Relaxed point defects in GaIn3N4 (Cm)

Each is one defect in a periodic cell, named by the atoms that it adds and removes. Nearby atoms may have rearranged, and its site needn't be the most stable one. Unless it was free, the lattice is the bulk crystal's, which may come from another functional.

In in place of one N atom (Ga9In28N35, charge -1, atomic moments summing to 0.7 μB), loosely relaxed in r2SCAN:
72
Lattice="0 10.3472 0 9.8622 0 5.3152 9.1588 5.1736 -5.2744" pbc="T T T"
N 9.288 13.766 -4.256
N 9.286 6.935 -4.246
N 9.195 10.352 -4.231
N 12.121 5.17 -3.565
N 12.214 8.642 -3.602
N 12.209 12.042 -3.614
In 11.085 6.945 -3.061
In 11.058 10.342 -3.09
In 11.085 13.74 -3.065
In 7.75 6.853 -2.723
In 7.76 13.835 -2.727
In 14.087 8.622 -2.611
In 7.708 10.343 -2.598
In 13.804 5.173 -2.239
N 7.813 5.168 -1.383
N 7.831 8.535 -1.427
N 7.856 12.151 -1.42
N 14.137 10.354 -1.315
N 14.083 6.999 -1.176
N 14.092 13.697 -1.183
N 4.474 8.5 -1.098
N 4.548 1.781 -1.037
N 4.589 5.153 -0.994
N 10.892 6.907 -0.917
N 10.888 10.342 -0.946
N 10.91 13.788 -0.922
N 17.375 5.172 -0.698
In 3.414 3.471 -0.404
In 9.75 5.168 -0.413
In 3.377 6.821 -0.424
In 16.113 6.877 -0.415
In 9.726 8.63 -0.364
In 16.109 10.348 -0.408
In 9.753 12.066 -0.363
In 16.118 13.814 -0.418
In 3.567 10.314 -0.349
Ga 6.328 2.039 -0.202
Ga 6.249 8.307 -0.236
Ga 6.33 5.175 -0.079
Ga 12.637 10.347 -0.032
Ga 0.117 0.005 0.055
Ga 12.585 6.947 0.063
Ga 12.601 13.745 0.065
N 6.408 3.57 1.034
N 6.403 6.773 1.022
N 12.703 5.174 1.078
N 12.702 8.659 1.069
In 6.417 10.318 1.088
N 12.737 12.032 1.076
N 9.549 1.819 1.733
N 15.72 3.449 1.663
N 9.344 5.195 1.659
N 15.713 6.876 1.66
N 9.475 8.618 1.735
N 15.724 10.334 1.673
In 14.595 8.603 2.112
In 14.617 12.067 2.144
In 8.265 3.444 2.172
In 14.589 5.162 2.18
In 8.253 6.941 2.166
In 8.621 10.421 2.499
In 4.927 6.908 2.648
In 11.198 5.173 2.672
In 11.383 1.752 2.769
In 11.338 8.621 2.757
N 11.325 3.499 4.01
N 11.295 6.866 3.984
N 11.423 10.355 4.037
N 8.098 3.443 4.331
N 8.094 6.901 4.326
Ga 9.832 3.466 5.274
Ga 9.826 6.885 5.269
